Relaxed structures: In0.6875Ga0.3125As/InAs0.25P0.75 on In0.5Al0.5As(001)

Each layer is strained to the substrate's lattice, and an alloy is one quasirandom cell.

Bulk InAs0.25P0.75, strained in its (001) plane (4 As, 16 In and 12 P atoms), relaxed in r2SCAN+rVV10:
32
Lattice="8.3099 0 0 0 8.3099 0 0 0 11.9926" pbc="T T T"
In 4.196 8.26 0.738
In 8.267 8.266 0.747
In 4.157 4.205 0.777
In 8.308 4.199 0.785
P 2.084 4.179 2.259
P 6.226 4.176 2.262
As 2.083 8.291 2.261
P 6.226 8.288 2.264
In 6.191 2.079 3.714
In 2.12 2.121 3.752
In 2.079 6.194 3.808
In 6.23 6.23 3.77
P 4.165 2.084 5.262
As 8.301 2.082 5.259
P 4.164 6.227 5.259
P 8.301 6.226 5.257
In 4.161 4.163 6.744
In 4.155 8.302 6.734
In 8.304 4.201 6.781
In 0 8.262 6.772
P 2.087 4.179 8.232
P 6.223 4.18 8.232
P 2.087 8.285 8.232
P 6.223 8.285 8.232
In 2.078 2.077 9.668
In 6.232 2.082 9.659
In 6.227 6.226 9.744
In 2.083 6.232 9.753
As 4.161 2.087 11.234
As 8.304 2.087 11.234
P 4.161 6.222 11.227
P 8.304 6.222 11.228

A superlattice of the two layers (30 As, 6 Ga, 42 In and 18 P atoms), relaxed in r2SCAN:
96
Lattice="8.3099 0 0 0 8.3099 0 0 0 36.081" pbc="T T T"
Ga 4.155 0.007 0.692
In 4.164 4.145 0.693
In 8.303 4.189 0.738
In 0.006 8.28 0.786
As 2.213 0.002 2.215
As 6.102 0.014 2.2
As 6.22 4.144 2.266
As 2.093 4.157 2.26
In 2.123 2.079 3.817
In 6.189 2.072 3.824
In 2.139 6.235 3.813
In 6.179 6.242 3.775
As 0.001 2.068 5.336
As 8.294 6.246 5.282
As 4.182 6.134 5.435
As 4.154 2.183 5.465
Ga 4.174 4.176 6.909
In 8.284 4.181 6.881
In 4.175 8.298 6.889
In 8.282 8.289 6.88
As 2.176 4.253 8.331
As 6.127 4.156 8.42
As 2.073 8.215 8.395
As 6.228 0.004 8.484
In 2.108 2.087 9.808
Ga 6.187 2.081 9.818
Ga 2.116 6.231 9.797
Ga 6.196 6.232 9.809
As 0.004 6.208 11.098
As 8.207 2.102 11.188
As 4.154 6.316 11.226
As 4.244 1.99 11.314
In 4.168 4.177 12.749
In 8.294 4.181 12.735
Ga 4.176 8.287 12.726
In 8.29 8.286 12.69
As 2.166 8.309 14.155
As 6.144 8.283 14.199
As 2.071 4.153 14.282
As 6.237 4.172 14.306
In 2.096 2.041 15.803
In 6.215 2.051 15.797
In 2.09 6.265 15.799
In 6.222 6.252 15.838
As 4.16 2.079 17.391
As 8.306 2.06 17.356
As 0.009 6.247 17.377
As 4.148 6.225 17.39
In 0.004 4.146 18.938
In 4.195 8.301 18.94
In 8.269 0.005 18.95
In 4.152 4.158 18.968
P 2.075 4.157 20.436
P 6.236 4.158 20.428
As 2.083 8.307 20.455
P 6.226 8.303 20.455
In 6.195 2.083 21.907
In 6.234 6.224 21.927
In 2.119 2.122 21.952
In 2.077 6.188 21.967
P 4.169 2.084 23.446
As 8.3 2.081 23.445
P 4.166 6.224 23.415
P 8.301 6.224 23.416
In 4.163 4.169 24.908
In 8.306 4.206 24.944
In 0.001 8.254 24.939
In 4.157 8.294 24.901
P 2.087 4.181 26.387
P 6.226 4.181 26.388
P 2.086 8.28 26.395
P 6.226 8.281 26.397
In 2.075 2.08 27.819
In 6.237 2.086 27.812
In 2.08 6.225 27.908
In 6.232 6.219 27.9
As 4.161 2.095 29.374
As 8.306 2.103 29.389
P 4.162 6.213 29.365
P 8.305 6.205 29.383
In 4.196 8.258 30.845
In 4.158 4.206 30.913
In 8.267 8.265 30.86
In 0 4.2 30.96
P 2.105 4.186 32.417
P 6.207 4.181 32.42
As 2.085 8.285 32.355
P 6.223 8.283 32.359
In 6.174 2.05 33.824
In 2.141 2.093 33.86
In 2.099 6.225 33.939
In 6.212 6.261 33.9
As 8.305 2.069 35.322
P 4.165 1.975 35.398
P 8.301 6.245 35.352
P 4.166 6.334 35.43
